Relaxed structures: Pm-3m SmRh(100) on Fd-3m ZrW2(100)

5 cells of SmRh(100) on 2 of ZrW2(100), with [02-1] along [001]; the film is strained by −1.9% and −1.9% in the plane and +1.8% along its normal. The learned potential PET-MAD placed the film on the substrate, for up to three pairs of terminations. DFT then relaxed up to 6 Å on each side of the interface, with the rest of the substrate held and the rest of the film rigid, and the same atoms of each slab alone.

The interface (20 Rh, 20 Sm, 28 W and 14 Zr atoms), relaxed in r2SCAN+rVV10:
82
Lattice="5.3788 5.3788 0 -5.3788 5.3788 0 0 0 38.4" pbc="T T F"
W -2.686 4.115 6.569
W 2.692 4.115 6.569
W -2.686 6.639 6.571
W 2.693 6.639 6.571
Zr -5.376 5.379 7.398
Zr 0.003 5.379 7.398
W -1.334 2.688 8.279
W 1.346 2.691 8.281
W -1.334 8.067 8.279
W 1.346 8.07 8.281
Zr -2.685 5.377 9.236
Zr 2.694 5.377 9.236
W 0.002 1.34 10.179
W 0.002 4.033 10.18
W 0.002 6.719 10.179
W 0.002 9.412 10.18
Zr -2.689 8.066 11.128
Zr 2.69 8.066 11.128
W -4.034 5.379 12.094
W -1.345 5.379 12.094
W 1.345 5.379 12.094
W 4.034 5.379 12.094
Zr 0 2.689 13.045
Zr 0 8.068 13.045
W -2.687 4.031 13.996
W 2.687 4.027 13.99
W -2.692 6.727 13.996
W 2.691 6.73 13.99
Zr -5.367 5.381 14.967
Zr -0.013 5.378 14.967
W -1.347 2.687 15.912
W 1.346 2.693 15.912
W -1.343 8.071 15.893
W 1.342 8.067 15.893
Zr 2.689 5.379 16.805
Zr -2.69 5.379 16.863
W 0.047 1.373 17.841
W -0.048 4.007 17.841
W -0.032 6.729 17.792
W 0.03 9.409 17.793
Zr 2.714 2.719 18.695
Zr 2.664 8.039 18.696
Rh 1.429 5.332 19.363
Rh 3.947 5.428 19.363
Rh -4.048 5.41 19.623
Rh -1.331 5.35 19.622
Rh 0.009 8.068 20.117
Sm 0.005 2.692 21.163
Sm -3.158 3.78 21.838
Sm -2.208 6.984 21.837
Sm 4.331 4.856 21.961
Sm 1.064 5.907 21.961
Rh -1.056 4.808 23.539
Rh -4.308 5.955 23.539
Rh 0.007 8.071 23.536
Rh 2.079 3.69 23.556
Rh 3.315 7.073 23.556
Sm 0.007 2.692 25.305
Sm -3.22 3.768 25.305
Sm 4.311 4.844 25.305
Sm 1.083 5.92 25.305
Sm -2.144 6.995 25.305
Rh 2.159 3.768 27.071
Rh -1.068 4.844 27.071
Rh -4.295 5.92 27.071
Rh 3.235 6.995 27.071
Rh 0.008 8.071 27.071
Sm 0.011 2.693 28.727
Sm -3.217 3.768 28.727
Sm 4.314 4.844 28.727
Sm 1.086 5.92 28.727
Sm -2.141 6.996 28.727
Rh 2.158 3.764 30.525
Rh -1.069 4.84 30.525
Rh -4.296 5.916 30.525
Rh 3.234 6.992 30.525
Rh 0.007 8.067 30.525
Sm 0.012 2.689 32.082
Sm -3.215 3.765 32.082
Sm 4.315 4.84 32.082
Sm 1.088 5.916 32.082
Sm -2.14 6.992 32.082

The strained slab of Pm-3m SmRh(100) alone (20 Rh and 20 Sm atoms), relaxed in r2SCAN+rVV10:
40
Lattice="5.3788 5.3788 0 -5.3788 5.3788 0 0 0 25.6" pbc="T T F"
Rh 2.16 3.77 6.963
Rh -1.066 4.846 6.963
Rh -4.293 5.922 6.963
Rh 3.237 6.998 6.963
Rh 0.01 8.073 6.963
Sm 0.01 2.695 8.269
Sm -3.218 3.77 8.268
Sm 4.313 4.846 8.268
Sm 1.085 5.922 8.268
Sm -2.142 6.998 8.268
Rh 2.162 3.772 10.067
Rh -1.066 4.847 10.067
Rh -4.293 5.923 10.067
Rh 3.237 6.998 10.067
Rh 0.01 8.075 10.067
Sm 0.01 2.697 11.761
Sm -3.217 3.773 11.761
Sm 4.314 4.848 11.761
Sm 1.086 5.924 11.761
Sm -2.141 7 11.761
Rh 2.162 3.772 13.526
Rh -1.065 4.848 13.526
Rh -4.293 5.924 13.526
Rh 3.238 7 13.526
Rh 0.01 8.075 13.526
Sm 0.014 2.697 15.183
Sm -3.214 3.773 15.183
Sm 4.317 4.849 15.183
Sm 1.089 5.924 15.183
Sm -2.138 7 15.183
Rh 2.161 3.769 16.981
Rh -1.066 4.845 16.981
Rh -4.293 5.92 16.981
Rh 3.237 6.996 16.981
Rh 0.01 8.072 16.981
Sm 0.015 2.693 18.538
Sm -3.212 3.769 18.538
Sm 4.318 4.845 18.538
Sm 1.091 5.921 18.538
Sm -2.137 6.997 18.538

The interface (20 Rh, 20 Sm, 28 W and 14 Zr atoms), relaxed in r2SCAN+rVV10:
82
Lattice="5.3788 5.3788 0 -5.3788 5.3788 0 0 0 40.32" pbc="T T F"
Zr 0.013 2.688 7.457
Zr 0.013 8.067 7.457
W -2.681 4.049 8.219
W 2.698 4.049 8.219
W -2.683 6.711 8.222
W 2.696 6.711 8.222
Zr -5.374 5.374 9.123
Zr 0.005 5.374 9.123
W -1.337 2.689 10.069
W 1.346 2.69 10.07
W -1.337 8.068 10.069
W 1.347 8.069 10.07
Zr -2.687 5.377 11.01
Zr 2.692 5.377 11.01
W 0.002 1.335 11.967
W 0.002 4.04 11.966
W 0.002 6.714 11.967
W 0.002 9.418 11.966
Zr -2.689 2.689 12.921
Zr 2.689 2.689 12.921
W -4.034 5.379 13.871
W -1.345 5.379 13.871
W 1.345 5.379 13.871
W 4.034 5.379 13.871
Zr 0 2.689 14.832
Zr 0 8.068 14.82
W -2.685 4.03 15.766
W 2.686 4.038 15.78
W -2.694 6.728 15.766
W 2.693 6.72 15.78
Zr -5.358 5.372 16.749
Zr -0.021 5.386 16.749
W -1.323 8.079 17.623
W 1.323 8.059 17.623
W -1.337 2.668 17.666
W 1.337 2.712 17.666
Zr -2.689 5.38 18.712
Zr 2.69 5.38 18.73
W 0.082 1.264 19.493
W -0.082 4.117 19.492
W -0.132 6.726 19.584
W 0.132 9.412 19.583
Rh 2.566 8.018 20.001
Rh -2.566 8.122 20.001
Rh 4.093 5.2 21.26
Rh 1.288 5.56 21.259
Rh 0.001 2.692 21.622
Sm -1.147 4.929 22.628
Sm -4.229 5.835 22.628
Sm 0.001 8.071 22.666
Sm 2.261 3.647 22.961
Sm 3.12 7.117 22.959
Rh 4.38 4.88 24.501
Rh 1.002 5.884 24.501
Rh 0.001 2.693 24.579
Rh -3.286 3.822 24.569
Rh -2.09 6.941 24.57
Sm 2.153 3.768 26.285
Sm -1.074 4.844 26.285
Sm -4.302 5.92 26.285
Sm 3.229 6.996 26.285
Sm 0.001 8.072 26.285
Rh 0.001 2.693 28.051
Rh -3.226 3.768 28.051
Rh 4.304 4.844 28.051
Rh 1.077 5.92 28.051
Rh -2.15 6.996 28.051
Sm 2.156 3.769 29.707
Sm -1.071 4.845 29.707
Sm -4.299 5.92 29.707
Sm 3.232 6.996 29.707
Sm 0.005 8.072 29.707
Rh 0 2.689 31.505
Rh -3.227 3.765 31.505
Rh 4.303 4.841 31.505
Rh 1.076 5.916 31.505
Rh -2.151 6.992 31.505
Sm 2.157 3.765 33.062
Sm -1.07 4.841 33.062
Sm -4.297 5.917 33.062
Sm 3.233 6.992 33.062
Sm 0.006 8.068 33.062
